Relaxed structures from a DFT study of Ag on Si's site in SiC (P63mc)

They can include metastable forms and reference structures, such as a clean host or a free molecule. Learned potentials proposed many of the starting structures, and made any amorphous part.

A periodic cell (AgC80Si79, charge -1, net moment 2 μB), relaxed in HSE06:
160
Lattice="-6.1558 10.6622 0 7.6948 -2.6655 -10.0772 -12.3116 -5.3311 0" pbc="T T T"
Si -6.154 -0.001 -10.075
Si 3.077 -0.009 -10.073
Si -7.691 2.666 -10.076
Si 1.537 2.664 -10.075
Si 4.615 2.66 -10.074
Si -0.008 5.335 -10.073
Si 3.074 5.333 -10.074
C 1.349 -2.559 -8.301
C 4.811 -2.554 -8.295
C -3.081 5.113 -8.298
C -6.139 -5.31 -8.187
C -3.075 -5.329 -8.191
C -7.699 -2.668 -8.185
C -4.62 -2.659 -8.189
C -1.564 -2.664 -8.194
C -9.234 0 -8.184
C -6.16 -0.007 -8.186
C -3.077 0 -8.189
C -0.01 0.014 -8.192
C 3.077 -0.002 -8.186
C -4.627 2.645 -8.189
C -10.745 2.669 -8.187
C -7.687 2.666 -8.188
C -1.531 2.651 -8.192
C 1.538 2.665 -8.186
C -6.156 5.331 -8.193
C -0.001 5.331 -8.186
Si -4.612 -6.218 -7.558
Si -3.087 -3.552 -7.561
Si -0.014 -3.551 -7.561
Si -6.154 -3.545 -7.558
Si -7.698 -0.893 -7.558
Si -4.616 -0.886 -7.56
Si -1.539 -0.889 -7.561
Si 1.53 -0.884 -7.559
Si 4.628 -0.876 -7.556
Si -9.222 1.779 -7.558
Si -6.156 1.768 -7.559
Si -3.077 1.777 -7.561
Si -0.002 1.776 -7.558
Si 3.075 1.773 -7.557
Si -7.69 4.445 -7.562
Si -4.622 4.429 -7.558
Si -1.538 4.433 -7.557
Si 1.535 4.443 -7.558
Si 0.018 7.112 -7.555
Ag -3.08 7.11 -7.519
C -7.692 -6.225 -5.661
C -9.236 -3.558 -5.663
C -6.155 -3.554 -5.664
C -3.077 -3.553 -5.666
C -10.777 -0.889 -5.664
C -7.696 -0.89 -5.665
C -4.616 -0.888 -5.667
C -1.538 -0.889 -5.666
C 1.539 -0.896 -5.662
C -12.312 1.782 -5.658
C -9.231 1.778 -5.664
C -6.154 1.776 -5.665
C -3.077 1.778 -5.666
C -0.001 1.775 -5.663
C -10.769 4.444 -5.663
C -7.69 4.445 -5.669
C -4.611 4.445 -5.661
C -1.545 4.445 -5.661
C -6.15 7.112 -5.663
C -3.074 7.108 -5.391
Si -6.159 -5.336 -5.044
Si -7.697 -2.669 -5.043
Si -4.616 -2.666 -5.044
Si -1.532 -2.667 -5.043
Si -9.238 -0.001 -5.046
Si -6.156 0 -5.045
Si -3.075 0.001 -5.045
Si 0.006 -0.006 -5.043
Si 3.078 -0.011 -5.043
Si -13.861 2.658 -4.996
Si -10.775 2.666 -5.04
Si -7.691 2.67 -5.046
Si -4.613 2.671 -5.042
Si -1.54 2.672 -5.043
Si 1.537 2.664 -5.042
Si -9.228 5.331 -5.046
Si -6.146 5.336 -5.043
Si -3.077 5.346 -4.997
Si -0.008 5.336 -5.043
Si -4.602 7.988 -4.998
C -10.773 -2.666 -3.152
C -7.698 -2.668 -3.157
C -4.617 -2.667 -3.159
C -9.24 -0.002 -3.161
C -6.159 -0.001 -3.16
C -3.075 0.001 -3.158
C 0.003 -0.002 -3.155
C -7.692 2.671 -3.162
C -4.616 2.664 -3.152
C -1.538 2.668 -3.155
C -12.311 5.329 -3.157
C -9.227 5.33 -3.161
C -7.695 7.998 -3.152
C -9.232 -5.334 -3.149
C -12.314 0.002 -3.15
C -13.825 2.679 -3.103
C -10.768 2.668 -3.149
C -6.153 5.332 -3.149
C -3.078 5.303 -3.103
C -4.64 8.009 -3.104
Si -10.771 -4.445 -2.522
Si -7.693 -4.446 -2.522
Si -12.313 -1.775 -2.522
Si -9.234 -1.777 -2.524
Si -6.159 -1.779 -2.53
Si -3.077 -1.778 -2.528
Si -13.854 0.889 -2.508
Si -10.776 0.89 -2.523
Si -7.704 0.894 -2.54
Si -4.618 0.889 -2.528
Si -1.528 0.894 -2.536
Si -3.077 3.543 -2.5
Si -15.389 3.55 -2.508
Si -12.302 3.558 -2.5
Si -9.23 3.555 -2.524
Si -6.152 3.555 -2.522
Si -10.771 6.211 -2.538
Si -7.692 6.221 -2.521
Si -4.614 6.221 -2.507
Si -6.164 8.89 -2.5
C -7.714 0.899 -0.665
C -1.52 0.899 -0.658
C -10.771 6.201 -0.662
C -10.768 -4.442 -0.626
C -12.31 -1.774 -0.626
C -9.233 -1.776 -0.629
C -6.159 -1.779 -0.644
C -13.852 0.886 -0.613
C -10.776 0.89 -0.628
C -4.618 0.889 -0.64
C -3.078 3.542 -0.609
C -15.39 3.555 -0.613
C -12.305 3.555 -0.611
C -9.231 3.555 -0.63
C -6.154 3.553 -0.625
C -13.847 6.219 -0.626
C -7.694 6.221 -0.625
C -4.619 6.218 -0.612
C -9.233 8.884 -0.639
C -6.164 8.891 -0.609
Si -12.311 -5.326 0.001
Si -13.846 -2.669 0.001
Si -10.771 -2.664 -0.004
Si -7.69 -2.664 -0.004
Si -12.312 0.002 0
Si -9.234 0.004 -0.008
Si -6.17 0.005 -0.036
Si -3.067 0.006 -0.033
Si -10.768 2.667 0.001
Si -7.696 2.663 -0.007
Si -12.305 5.332 -0.001
Si -9.236 5.332 -0.006
Si -10.774 7.984 -0.035

A periodic cell (AgC80Si79, charge -2, net moment 1 μB), relaxed in HSE06:
160
Lattice="-6.1558 10.6622 0 7.6948 -2.6655 -10.0772 -12.3116 -5.3311 0" pbc="T T T"
Si -4.605 2.683 -10.055
Si -1.553 2.686 -10.054
Si -3.076 5.315 -10.044
C -6.157 -5.331 -8.195
C -3.074 -5.333 -8.196
C -7.694 -2.667 -8.192
C -4.614 -2.663 -8.195
C -1.536 -2.663 -8.195
C 1.54 -2.662 -8.187
C 4.615 -2.667 -8.196
C -9.235 -0.001 -8.188
C -6.163 -0.001 -8.196
C -3.075 0.007 -8.199
C 0.001 0.002 -8.188
C 3.072 0.002 -8.2
C -10.776 2.666 -8.191
C -7.7 2.657 -8.198
C -4.642 2.652 -8.152
C 1.543 2.664 -8.185
C -6.148 5.332 -8.2
C 0 5.332 -8.187
C -1.514 2.656 -8.149
C -3.076 5.362 -8.145
Si -4.616 -6.218 -7.553
Si -6.155 -3.554 -7.557
Si -3.073 -3.554 -7.561
Si 0.002 -3.557 -7.561
Si -7.694 -0.89 -7.559
Si -4.616 -0.877 -7.573
Si -1.541 -0.885 -7.562
Si 1.535 -0.888 -7.559
Si 4.607 -0.893 -7.571
Si -9.236 1.779 -7.557
Si -3.078 1.784 -7.555
Si 3.08 1.776 -7.558
Si -7.681 4.435 -7.574
Si -4.612 4.44 -7.553
Si 1.537 4.442 -7.557
Si -0.003 7.11 -7.557
Si -6.164 1.772 -7.544
Si 0.006 1.775 -7.54
Si -1.541 4.443 -7.55
Si -3.078 7.117 -7.538
C -7.718 -6.23 -5.706
C -9.232 -3.556 -5.663
C -6.158 -3.555 -5.673
C -3.071 -3.555 -5.678
C -10.771 -0.888 -5.661
C -7.696 -0.891 -5.664
C -4.616 -0.873 -5.694
C -1.541 -0.888 -5.666
C 1.531 -0.889 -5.665
C -12.313 1.781 -5.662
C -9.236 1.779 -5.663
C -6.162 1.768 -5.653
C -3.074 1.778 -5.657
C -10.772 4.446 -5.669
C -7.671 4.429 -5.706
C -4.611 4.441 -5.658
C -1.533 4.446 -5.653
C -6.156 7.106 -5.665
C 0.009 1.773 -5.647
C -3.082 7.114 -5.649
Si -4.613 -2.663 -5.061
Si -6.177 -5.341 -5.032
Si -10.767 -2.667 -5.033
Si -7.688 -2.671 -5.035
Si -1.543 -2.67 -5.038
Si -12.309 0.006 -5.036
Si -9.231 0.003 -5.037
Si -6.154 -0.005 -5.036
Si -3.081 0 -5.039
Si -0.004 -0.003 -5.033
Si 3.075 -0.007 -5.037
Si -13.856 2.674 -5.034
Si -10.773 2.68 -5.034
Si -7.693 2.67 -5.037
Si -4.619 2.662 -5.039
Si -1.535 2.667 -5.037
Si -9.211 5.323 -5.04
Si -6.154 5.325 -5.037
Si -3.076 5.332 -5.036
Si -4.621 7.997 -5.034
C -9.01 5.238 -3.252
C -4.607 -2.441 -3.246
C -12.541 5.224 -3.247
C -7.686 7.996 -3.152
C -9.288 -5.328 -3.15
C -10.774 -2.662 -3.146
C -7.701 -2.669 -3.15
C -12.302 0.006 -3.148
C -9.234 0.003 -3.149
C -6.165 0.005 -3.148
C -3.066 0.021 -3.149
C -0.017 0 -3.146
C -13.869 2.634 -3.147
C -7.682 2.646 -3.149
C -10.773 2.679 -3.15
C -4.613 2.66 -3.149
C -1.531 2.674 -3.147
C -6.106 5.334 -3.148
C -3.065 5.32 -3.147
C -4.62 7.995 -3.147
Si -7.711 -4.467 -2.532
Si -10.794 -4.445 -2.521
Si -12.306 -1.768 -2.52
Si -9.229 -1.777 -2.521
Si -6.156 -1.782 -2.517
Si -3.068 -1.773 -2.518
Si -13.85 0.881 -2.521
Si -10.768 0.908 -2.522
Si -7.69 0.89 -2.522
Si -4.619 0.882 -2.523
Si -1.541 0.898 -2.519
Si -15.394 3.556 -2.527
Si -12.337 3.573 -2.534
Si -9.215 3.58 -2.534
Si -6.154 3.558 -2.527
Si -3.078 3.55 -2.521
Ag -10.775 6.196 -2.515
Si -7.678 6.203 -2.531
Si -4.598 6.216 -2.521
Si -6.16 8.882 -2.519
C -10.779 -4.442 -0.625
C -12.31 -1.773 -0.626
C -9.232 -1.774 -0.626
C -6.15 -1.777 -0.622
C -13.849 0.888 -0.625
C -10.77 0.896 -0.626
C -7.693 0.892 -0.624
C -4.618 0.888 -0.626
C -1.541 0.891 -0.624
C -15.393 3.553 -0.63
C -12.316 3.563 -0.627
C -9.23 3.568 -0.628
C -6.156 3.557 -0.628
C -3.078 3.554 -0.626
C -13.857 6.217 -0.626
C -7.689 6.219 -0.624
C -4.612 6.22 -0.623
C -9.235 8.885 -0.623
C -6.157 8.886 -0.623
C -10.774 6.231 -0.359
Si -10.77 -2.665 -0.004
Si -7.685 -2.672 -0.012
Si -15.387 0.001 -0.002
Si -12.308 0.006 -0.004
Si -9.232 0.004 -0.006
Si -6.156 -0.005 -0.002
Si -3.08 -0.008 -0.005
Si -0.002 0 -0.001
Si -13.847 2.675 -0.009
Si -10.771 2.686 -0.016
Si -7.702 2.676 -0.006
Si -4.622 2.666 -0.007
Si -1.538 2.667 -0.002
Si -15.386 5.331 -0.008
Si -6.16 5.334 -0.003
Si -7.701 7.99 -0.006
Si -4.616 7.998 -0.003

A periodic cell (AgC80Si79, charge -3), relaxed in HSE06:
160
Lattice="-6.1558 10.6622 0 7.6948 -2.6655 -10.0772 -12.3116 -5.3311 0" pbc="T T T"
Si -4.597 2.677 -10.063
Si -1.559 2.679 -10.061
Si -3.077 5.307 -10.062
C -6.157 -5.33 -8.194
C -3.075 -5.332 -8.195
C -7.694 -2.668 -8.192
C -4.615 -2.661 -8.195
C -1.538 -2.664 -8.194
C 1.54 -2.662 -8.187
C 4.615 -2.667 -8.197
C -9.236 -0.001 -8.19
C -6.166 0 -8.2
C -3.073 0.007 -8.203
C 0.002 0.001 -8.187
C 3.072 0.002 -8.2
C -4.644 2.65 -8.154
C -10.776 2.665 -8.192
C -7.701 2.657 -8.2
C 1.543 2.663 -8.186
C -6.148 5.332 -8.203
C -0.001 5.331 -8.19
C -3.076 5.36 -8.151
C -1.511 2.653 -8.149
Si -3.077 -3.553 -7.551
Si 0.001 -3.558 -7.561
Si -7.693 -0.89 -7.557
Si -4.616 -0.872 -7.572
Si -1.543 -0.885 -7.56
Si 1.535 -0.89 -7.558
Si 4.608 -0.893 -7.569
Si -9.236 1.78 -7.557
Si -3.078 1.784 -7.557
Si 3.08 1.775 -7.557
Si -7.681 4.436 -7.572
Si -4.611 4.439 -7.558
Si -1.543 4.441 -7.555
Si 1.536 4.442 -7.559
Si -0.004 7.109 -7.559
Si -4.616 -6.218 -7.549
Si -6.152 -3.553 -7.549
Si -6.165 1.772 -7.543
Si 0.006 1.774 -7.54
Si -3.079 7.114 -7.541
C -7.717 -6.23 -5.705
C -9.232 -3.556 -5.663
C -6.156 -3.553 -5.67
C -3.076 -3.552 -5.672
C -10.771 -0.889 -5.662
C -7.696 -0.891 -5.664
C -4.617 -0.864 -5.707
C -1.542 -0.887 -5.665
C 1.531 -0.889 -5.664
C -12.314 1.78 -5.664
C -9.236 1.778 -5.664
C -6.166 1.771 -5.654
C -3.073 1.782 -5.659
C -10.773 4.443 -5.67
C -7.674 4.431 -5.707
C -4.613 4.442 -5.66
C -1.533 4.446 -5.655
C -6.157 7.106 -5.666
C 0.01 1.773 -5.646
C -3.082 7.114 -5.65
Si -6.17 -5.338 -5.02
Si -10.765 -2.668 -5.032
Si -7.683 -2.672 -5.031
Si -1.55 -2.671 -5.034
Si -4.614 -2.648 -5.021
Si -12.309 0.006 -5.036
Si -9.229 0.003 -5.036
Si -6.151 -0.003 -5.031
Si -3.086 0.002 -5.035
Si -0.006 -0.005 -5.032
Si 3.079 -0.007 -5.035
Si -13.855 2.674 -5.031
Si -10.773 2.68 -5.031
Si -7.695 2.672 -5.031
Si -4.621 2.663 -5.041
Si -1.536 2.668 -5.037
Si -9.218 5.325 -5.021
Si -6.158 5.325 -5.036
Si -3.078 5.331 -5.037
Si -4.623 7.996 -5.034
C -7.695 -2.667 -3.151
C -4.612 -2.41 -3.246
C -10.773 2.668 -3.151
C -12.542 5.199 -3.246
C -9.01 5.209 -3.246
C -7.694 7.998 -3.152
C -9.283 -5.327 -3.149
C -10.772 -2.663 -3.146
C -12.303 0.003 -3.148
C -9.235 -0.001 -3.149
C -6.177 0.019 -3.145
C -3.056 0.038 -3.147
C -0.016 0.001 -3.145
C -13.869 2.624 -3.145
C -7.687 2.639 -3.145
C -4.616 2.663 -3.15
C -1.528 2.68 -3.147
C -6.111 5.336 -3.148
C -3.068 5.318 -3.147
C -4.622 7.996 -3.147
Si -7.69 -4.467 -2.536
Si -10.79 -4.447 -2.523
Si -12.304 -1.768 -2.521
Si -9.221 -1.781 -2.523
Si -6.126 -1.778 -2.536
Si -3.101 -1.772 -2.537
Si -13.853 0.877 -2.523
Si -10.767 0.904 -2.524
Si -7.689 0.892 -2.524
Si -4.622 0.88 -2.529
Si -1.542 0.903 -2.522
Si -3.08 3.549 -2.524
Si -15.39 3.555 -2.53
Si -12.329 3.572 -2.535
Si -9.218 3.582 -2.536
Si -6.162 3.557 -2.53
Ag -10.778 6.216 -2.522
Si -7.701 6.198 -2.536
Si -4.602 6.215 -2.524
Si -6.17 8.879 -2.523
C -10.778 -4.442 -0.625
C -12.31 -1.774 -0.626
C -9.231 -1.777 -0.627
C -6.149 -1.775 -0.627
C -13.851 0.884 -0.625
C -10.77 0.892 -0.627
C -7.694 0.89 -0.622
C -4.618 0.888 -0.627
C -1.54 0.893 -0.624
C -15.393 3.552 -0.632
C -12.317 3.555 -0.627
C -9.228 3.56 -0.627
C -6.157 3.556 -0.628
C -3.079 3.553 -0.626
C -13.854 6.214 -0.628
C -7.692 6.217 -0.625
C -4.613 6.219 -0.623
C -9.236 8.887 -0.628
C -6.158 8.885 -0.624
C -10.773 6.219 -0.351
Si -13.849 -2.665 0
Si -10.769 -2.665 -0.003
Si -7.678 -2.673 -0.019
Si -12.307 0.005 -0.002
Si -9.231 0.002 -0.006
Si -6.155 -0.01 -0.006
Si -3.082 -0.012 -0.01
Si -0.003 -0.001 -0.003
Si -13.846 2.673 -0.011
Si -10.77 2.685 -0.019
Si -7.704 2.672 -0.007
Si -4.624 2.664 -0.01
Si -15.382 5.331 -0.011
Si -6.165 5.334 -0.006
Si -3.077 5.331 -0.001
Si -7.708 7.989 -0.014
Si -4.618 7.998 -0.006
